Relaxed crystal structures

PbVO(P2O7) (P212121), relaxed in r2SCAN+U:
{"group": "P2_12_12_1", "cell": {"a": 7.497, "b": 8.892, "c": 9.188}, "sites": [["Pb", "4a", 0.0017, 0.1852, 0.4027], ["V", "4a", 0.2167, 0.7493, 0.504], ["P", "4a", 0.1998, 0.03, 0.7233], ["P", "4a", 0.1974, 0.5288, 0.7764], ["O", "4a", 0.0014, 0.9826, 0.7672], ["O", "4a", 0.0036, 0.7466, 0.5354], ["O", "4a", 0.1955, 0.1552, 0.6132], ["O", "4a", 0.1944, 0.6526, 0.8881], ["O", "4a", 0.2061, 0.9283, 0.3655], ["O", "4a", 0.212, 0.4256, 0.1334], ["O", "4a", 0.213, 0.6149, 0.3296], ["O", "4a", 0.2124, 0.1135, 0.1663]]}

Nb3VO8 (Cm), relaxed in r2SCAN+U:
{"group": "Cm", "cell": {"a": 12.448, "b": 3.978, "c": 6.741, "beta": 106.76}, "sites": [["Nb", "2a", 0, 0, 0], ["Nb", "2a", 0.1027, 0, 0.5873], ["Nb", "2a", 0.7911, 0, 0.5632], ["V", "2a", 0.6941, 0, 0.9841], ["O", "2a", 0.0403, 0, 0.2998], ["O", "2a", 0.15, 0, 0.9208], ["O", "2a", 0.2732, 0, 0.607], ["O", "2a", 0.5263, 0, 0.9956], ["O", "2a", 0.6325, 0, 0.6343], ["O", "2a", 0.7555, 0, 0.2879], ["O", "2a", 0.8449, 0, 0.9181], ["O", "2a", 0.9554, 0, 0.6454]]}

Nb3VO8 (Cmmm), relaxed in r2SCAN+U:
{"group": "Cmmm", "cell": {"a": 6.797, "b": 6.712, "c": 6.072}, "sites": [["V", "2a", 0, 0, 0], ["Nb", "2d", 0, 0, 0.5], ["Nb", "4l", 0, 0.5, 0.2377], ["O", "4g", 0.297, 0, 0], ["O", "4h", 0.2979, 0, 0.5], ["O", "8n", 0, 0.2031, 0.2619]]}

PbFeV5O11 (Cmc21), relaxed in r2SCAN+U:
{"group": "Cmc2_1", "cell": {"a": 5.778, "b": 10.337, "c": 13.042}, "sites": [["Pb", "4a", 0, 0.154, -0.0031], ["Fe", "4a", 0, 0.4912, 0.0803], ["V", "4a", 0, -0.0001, 0.2255], ["V", "4a", 0, 0.1673, 0.4656], ["V", "4a", 0, 0.4981, 0.3743], ["V", "8b", 0.2385, 0.2506, 0.7229], ["O", "4a", 0, 0.1608, 0.6346], ["O", "4a", 0, 0.1613, 0.3095], ["O", "4a", 0, 0.3114, 0.1434], ["O", "4a", 0, 0.331, 0.8017], ["O", "4a", 0, 0.3342, 0.466], ["O", "8b", 0.2318, 0.0892, 0.1424], ["O", "8b", 0.2418, 0.4316, 0.9701], ["O", "8b", 0.2421, 0.0832, 0.7952]]}

In3VO7 (Cmcm), relaxed in r2SCAN+U:
{"group": "Cmcm", "cell": {"a": 10.259, "b": 7.382, "c": 6.956}, "sites": [["In", "4c", 0, 0.4408, 0.25], ["In", "8d", 0.25, 0.25, 0], ["V", "4c", 0, 0.9784, 0.25], ["O", "4a", 0, 0, 0], ["O", "8e", 0.3653, 0, 0], ["O", "8g", 0.1268, 0.1953, 0.25], ["O", "8g", 0.1326, 0.8257, 0.25]]}

In3VO7 (P21/c), relaxed in r2SCAN+U:
{"group": "P2_1/c", "cell": {"a": 9.943, "b": 10.542, "c": 5.347, "beta": 87.01}, "sites": [["V", "4e", 0.834, 0.1185, -0.0438], ["In", "4e", 0.9237, 0.6478, 0.0258], ["In", "4e", 0.5818, 0.1233, 0.4411], ["In", "4e", 0.6513, 0.6526, 0.486], ["O", "4e", 0.9681, 0.1775, 0.111], ["O", "4e", 0.9078, 0.0452, 0.6775], ["O", "4e", 0.7419, 0.2399, 0.8741], ["O", "4e", 0.736, 0.0209, 0.1499], ["O", "4e", 0.797, 0.7655, 0.2577], ["O", "4e", 0.4811, 0.2718, 0.2291], ["O", "4e", 0.407, 0.0288, 0.3064]]}

CuV2O6 (P-1), relaxed in r2SCAN:
{"group": "P-1", "cell": {"a": 3.593, "b": 4.905, "c": 6.681, "alpha": 77.66, "beta": 86.5, "gamma": 73.88}, "sites": [["Cu", "1a", 0, 0, 0], ["V", "2i", 0.2124, 0.5475, 0.6811], ["O", "2i", 0.0812, 0.8646, 0.7522], ["O", "2i", 0.2856, 0.2823, 0.8877], ["O", "2i", 0.2731, 0.4696, 0.3984]]}

HfVO4 (C2/m), relaxed in r2SCAN+U:
{"group": "C2/m", "cell": {"a": 12.716, "b": 3.86, "c": 6.651, "beta": 107.37}, "sites": [["Hf", "4i", 0.105, 0, 0.2097], ["V", "4i", 0.1952, 0, 0.7931], ["O", "4i", 0.0605, 0, 0.8788], ["O", "4i", 0.1287, 0, 0.5346], ["O", "4i", 0.265, 0, 0.1409], ["O", "4i", 0.3465, 0, 0.7681]]}

HfVO4 (P2/c), relaxed in r2SCAN+U:
{"group": "P2/c", "cell": {"a": 4.852, "b": 5.116, "c": 5.001, "beta": 96.78}, "sites": [["Hf", "2f", 0.5, 0.739, 0.25], ["V", "2e", 0, 0.1986, 0.25], ["O", "4g", 0.2473, 0.9359, 0.5178], ["O", "4g", 0.2635, 0.4211, 0.4051]]}

HfTiO4 (P2/c), relaxed in r2SCAN+U:
{"group": "P2/c", "cell": {"a": 4.768, "b": 5.542, "c": 5.05, "beta": 92.83}, "sites": [["Hf", "2f", 0.5, 0.6945, 0.25], ["Ti", "2e", 0, 0.1736, 0.25], ["O", "4g", 0.2223, 0.8988, 0.4443], ["O", "4g", 0.266, 0.3891, 0.4059]]}
